Relaxed structures: TiMoPd6

One point defect at a time was put into TiMoPd6: Mo-on-Ti antisite; Mo vacancy; Pd vacancy (site 4 of 4). The perfect cell has 32 atoms. Its lattice was held, and the atoms relaxed.

A neutral Mo-on-Ti antisite in TiMoPd6 (Pmm2), 32-atom cell, relaxed in r2SCAN:
{"group": "Imm2", "cell": {"a": 9.006, "b": 10.899, "c": 9.657}, "sites": [["Mo", "2a", 0, 0, 0.5007], ["Mo", "8e", 0.2496, 0.2495, 0.1585], ["Pd", "4c", 0.2482, 0.5, 0.6591], ["Pd", "4c", 0.2497, 0, 0.6582], ["Pd", "4d", 0, 0.125, 0.7478], ["Pd", "4d", 0, 0.125, 0.248], ["Pd", "4d", 0, 0.2488, 0.5032], ["Pd", "4d", 0, 0.2495, 0.0041], ["Pd", "4d", 0, 0.3742, 0.2473], ["Pd", "4d", 0, 0.3743, 0.7485], ["Pd", "8e", 0.2494, 0.3739, 0.4116], ["Pd", "8e", 0.2495, 0.1255, 0.4115], ["Ti", "2a", 0, 0, 0.0011], ["Ti", "2b", 0, 0.5, 0.0022], ["Ti", "2b", 0, 0.5, 0.5005]]}

A neutral Mo-on-Ti antisite in TiMoPd6 (Pmm2), 32-atom cell, relaxed in PBEsol:
{"group": "Imm2", "cell": {"a": 8.937, "b": 10.844, "c": 9.588}, "sites": [["Mo", "2a", 0, 0, 0.5002], ["Mo", "8e", 0.2496, 0.2495, 0.1591], ["Pd", "4c", 0.2484, 0.5, 0.6599], ["Pd", "4c", 0.2498, 0, 0.659], ["Pd", "4d", 0, 0.125, 0.2479], ["Pd", "4d", 0, 0.1251, 0.7475], ["Pd", "4d", 0, 0.249, 0.5024], ["Pd", "4d", 0, 0.2495, 0.0033], ["Pd", "4d", 0, 0.3742, 0.2472], ["Pd", "4d", 0, 0.3743, 0.7482], ["Pd", "8e", 0.2495, 0.3739, 0.4119], ["Pd", "8e", 0.2496, 0.1255, 0.4118], ["Ti", "2a", 0, 0, 0.0004], ["Ti", "2b", 0, 0.5, 0.0013], ["Ti", "2b", 0, 0.5, 0.5]]}

A neutral Mo vacancy in TiMoPd6 (Pmm2), 32-atom cell, relaxed in r2SCAN:
{"group": "Imm2", "cell": {"a": 9.006, "b": 10.899, "c": 9.657}, "sites": [["Mo", "2a", 0, 0, 0.41], ["Mo", "2a", 0, 0, 0.9084], ["Mo", "2b", 0, 0.5, 0.4086], ["Pd", "4c", 0.2455, 0.5, 0.7522], ["Pd", "4c", 0.2486, 0.5, 0.2515], ["Pd", "4d", 0, 0.123, 0.1654], ["Pd", "4d", 0, 0.1235, 0.6641], ["Pd", "4d", 0, 0.2511, 0.4117], ["Pd", "4d", 0, 0.2529, 0.9108], ["Pd", "4d", 0, 0.3754, 0.1626], ["Pd", "4d", 0, 0.3755, 0.6598], ["Pd", "8e", 0.2471, 0.1243, 0.9964], ["Pd", "8e", 0.2474, 0.1254, 0.4965], ["Ti", "8e", 0.2495, 0.249, 0.25]]}

A neutral Mo vacancy in TiMoPd6 (Pmm2), 32-atom cell, relaxed in PBEsol:
{"group": "Imm2", "cell": {"a": 8.937, "b": 10.844, "c": 9.588}, "sites": [["Mo", "2a", 0, 0, 0.4103], ["Mo", "2a", 0, 0, 0.909], ["Mo", "2b", 0, 0.5, 0.4092], ["Pd", "4c", 0.246, 0.5, 0.7515], ["Pd", "4c", 0.2487, 0.5, 0.2506], ["Pd", "4d", 0, 0.1231, 0.1653], ["Pd", "4d", 0, 0.1236, 0.6644], ["Pd", "4d", 0, 0.251, 0.4125], ["Pd", "4d", 0, 0.2527, 0.9118], ["Pd", "4d", 0, 0.3756, 0.6606], ["Pd", "4d", 0, 0.3756, 0.1627], ["Pd", "8e", 0.2475, 0.1242, 0.9963], ["Pd", "8e", 0.2477, 0.1253, 0.4963], ["Ti", "8e", 0.2499, 0.2489, 0.2494]]}

A neutral Pd vacancy (site 4 of 4) in TiMoPd6 (Pmm2), 32-atom cell, relaxed in r2SCAN:
31
Lattice="-4.5031 5.4494 4.8287 -4.5031 -5.4494 -4.8287 4.5031 -5.4494 4.8287" pbc="T T T"
Pd -4.503 -4.077 -2.443
Pd -2.252 -6.899 -0.863
Pd -2.252 -4.085 -0.86
Pd -6.755 -1.394 -0.864
Pd -2.252 -1.322 -0.847
Pd -0.047 -8.227 0.02
Ti 0 -5.451 0.023
Pd -4.489 -2.728 0.037
Pd -0.014 -2.728 0.037
Mo -2.252 -8.167 1.524
Pd -2.252 -5.434 1.543
Mo -2.252 -2.717 1.531
Pd -6.755 -0.009 1.514
Pd -2.252 0.047 1.497
Pd 0.011 -6.808 2.382
Pd -4.56 -4.07 2.431
Pd 0.057 -4.07 2.431
Pd -4.5 -1.362 2.4
Pd -0.003 -1.362 2.4
Pd -4.504 1.372 2.385
Pd -2.252 -4.066 3.965
Pd -2.252 -1.375 3.99
Pd -2.252 1.364 3.981
Ti 0.007 -5.442 4.832
Ti 4.496 -5.442 4.832
Pd 0.047 -2.778 4.848
Ti 0 -0.001 4.852
Mo -2.252 -2.712 6.348
Pd -2.252 0.02 6.402
Mo -2.252 2.716 6.358
Pd -0.011 -1.359 7.211

A neutral Pd vacancy (site 4 of 4) in TiMoPd6 (Pmm2), 32-atom cell, relaxed in PBEsol:
31
Lattice="-4.4683 5.4221 4.7939 -4.4683 -5.4221 -4.7939 4.4683 -5.4221 4.7939" pbc="T T T"
Pd -4.47 -4.056 -2.429
Pd -2.234 -6.861 -0.853
Pd -6.702 -1.385 -0.853
Pd -2.234 -4.067 -0.85
Pd -2.234 -1.322 -0.838
Pd -0.044 -8.183 0.012
Ti 0 -5.424 0.015
Pd -4.455 -2.712 0.027
Pd -0.013 -2.712 0.027
Mo -2.234 -8.129 1.518
Pd -2.234 -5.411 1.54
Mo -2.234 -2.708 1.526
Pd -6.702 -0.008 1.513
Pd -2.234 0.039 1.502
Pd 0.011 -6.774 2.364
Pd -4.516 -4.049 2.405
Pd 0.048 -4.049 2.405
Pd -4.466 -1.355 2.379
Pd -0.002 -1.355 2.379
Pd -4.467 1.366 2.365
Pd -2.234 -4.048 3.942
Pd -2.234 -1.367 3.964
Pd -2.234 1.358 3.957
Ti 0.011 -5.41 4.787
Ti 4.457 -5.41 4.787
Pd 0.044 -2.761 4.806
Ti 0 -0.002 4.809
Mo -2.234 -2.698 6.308
Mo -2.234 2.703 6.321
Pd -2.234 0.022 6.367
Pd -0.011 -1.351 7.158
